Relaxed structures: Sn(100) on HfSiO4(100) (zircon structure)

The metal film is strained to fit the substrate, and the learned potential PET-MAD placed it. DFT then relaxed the substrate's upper half and the film's two nearest planes, with the rest of the film rigid.

The strained film alone (32 Sn atoms), relaxed in r2SCAN+rVV10:
32
Lattice="0 6.5666 0 -11.9283 0 0 0 0 30.8917" pbc="T T F"
Sn -5.976 4.943 16.449
Sn -0.01 1.653 16.452
Sn -5.955 1.782 16.453
Sn -11.921 5.068 16.462
Sn -8.945 1.684 16.904
Sn -2.984 1.701 16.872
Sn -8.946 4.981 16.873
Sn -2.979 4.964 16.902
Sn -6.326 1.596 19.381
Sn -11.565 1.835 19.378
Sn -0.374 4.873 19.384
Sn -5.611 5.113 19.378
Sn -2.816 0.15 19.493
Sn -3.175 3.244 19.495
Sn -8.77 3.44 19.496
Sn -9.128 6.535 19.492
Sn -8.573 0.275 22.391
Sn -0.372 1.507 22.391
Sn -5.591 1.917 22.391
Sn -9.318 3.148 22.391
Sn -2.609 3.559 22.391
Sn -6.336 4.79 22.391
Sn -11.555 5.2 22.391
Sn -3.354 6.432 22.391
Sn -2.609 0.276 25.325
Sn -6.336 1.507 25.325
Sn -11.555 1.917 25.325
Sn -3.354 3.148 25.325
Sn -8.573 3.559 25.325
Sn -0.372 4.79 25.325
Sn -5.591 5.2 25.325
Sn -9.318 6.432 25.325

The substrate's slab alone (12 Hf, 48 O and 12 Si atoms), relaxed in r2SCAN+rVV10:
72
Lattice="0 6.5666 0 -11.9283 0 0 0 0 30.8917" pbc="T T F"
O -9.448 1.641 5.5
O -3.484 1.641 5.5
O -8.445 4.925 5.5
O -2.481 4.925 5.5
O -7.091 0.458 6.553
O -1.126 0.458 6.553
Si -8.239 1.642 6.557
Si -2.275 1.642 6.557
O -7.091 2.825 6.553
O -1.126 2.825 6.553
O -10.803 3.742 6.553
O -4.839 3.742 6.553
Si -9.654 4.925 6.557
Si -3.69 4.925 6.557
O -10.803 6.108 6.553
O -4.838 6.108 6.553
Hf -11.121 1.642 6.723
Hf -5.156 1.642 6.723
Hf -6.773 4.925 6.723
Hf -0.808 4.925 6.723
O -9.224 1.642 7.901
O -3.259 1.642 7.901
O -8.669 4.925 7.901
O -2.705 4.925 7.901
O -11.582 1.642 8.747
O -5.618 1.642 8.747
O -6.311 4.925 8.747
O -0.347 4.925 8.747
O -7.784 0.427 9.956
O -1.82 0.427 9.956
Hf -9.692 1.642 9.956
Si -6.71 1.642 9.956
Hf -3.728 1.642 9.956
Si -0.745 1.642 9.956
O -7.784 2.856 9.956
O -1.82 2.856 9.956
O -10.108 3.711 9.956
O -4.144 3.711 9.956
Si -11.183 4.925 9.956
Hf -8.201 4.925 9.956
Si -5.219 4.925 9.956
Hf -2.236 4.925 9.956
O -10.108 6.139 9.956
O -4.144 6.139 9.956
O -11.582 1.642 11.165
O -5.618 1.642 11.165
O -6.311 4.925 11.165
O -0.347 4.925 11.165
O -9.223 1.642 12.011
O -3.259 1.642 12.011
O -8.67 4.925 12.011
O -2.705 4.925 12.011
Hf -11.121 1.642 13.189
Hf -5.157 1.642 13.189
Hf -6.773 4.925 13.189
Hf -0.808 4.925 13.189
O -7.091 0.459 13.359
O -1.126 0.459 13.359
Si -8.24 1.642 13.354
Si -2.275 1.642 13.354
O -7.091 2.825 13.358
O -1.126 2.825 13.358
O -10.803 3.742 13.358
O -4.839 3.742 13.358
Si -9.654 4.925 13.354
Si -3.69 4.925 13.354
O -10.803 6.108 13.359
O -4.839 6.108 13.359
O -9.448 1.642 14.411
O -3.484 1.642 14.411
O -8.446 4.925 14.411
O -2.481 4.925 14.411

The strained film alone (32 Sn atoms), relaxed in r2SCAN+rVV10:
32
Lattice="0 6.5666 0 -11.9283 0 0 0 0 30.8917" pbc="T T F"
Sn -3.257 0.821 16.724
Sn -8.725 1.007 16.725
Sn -0.275 2.462 16.724
Sn -5.743 2.649 16.725
Sn -9.221 4.104 16.724
Sn -2.761 4.29 16.725
Sn -6.239 5.745 16.724
Sn -11.707 5.932 16.725
Sn -9.278 0.758 19.601
Sn -2.705 1.063 19.6
Sn -6.296 2.399 19.601
Sn -11.651 2.704 19.6
Sn -3.314 4.041 19.601
Sn -8.669 4.346 19.6
Sn -0.332 5.683 19.601
Sn -5.687 5.988 19.6
Sn -3.383 0.705 22.512
Sn -8.601 1.116 22.512
Sn -0.401 2.347 22.512
Sn -5.619 2.757 22.512
Sn -9.347 3.989 22.512
Sn -2.637 4.399 22.512
Sn -6.365 5.63 22.512
Sn -11.583 6.041 22.512
Sn -9.347 0.705 25.445
Sn -2.637 1.116 25.445
Sn -6.365 2.347 25.445
Sn -11.584 2.757 25.445
Sn -3.383 3.989 25.445
Sn -8.601 4.399 25.445
Sn -0.401 5.63 25.445
Sn -5.619 6.041 25.445
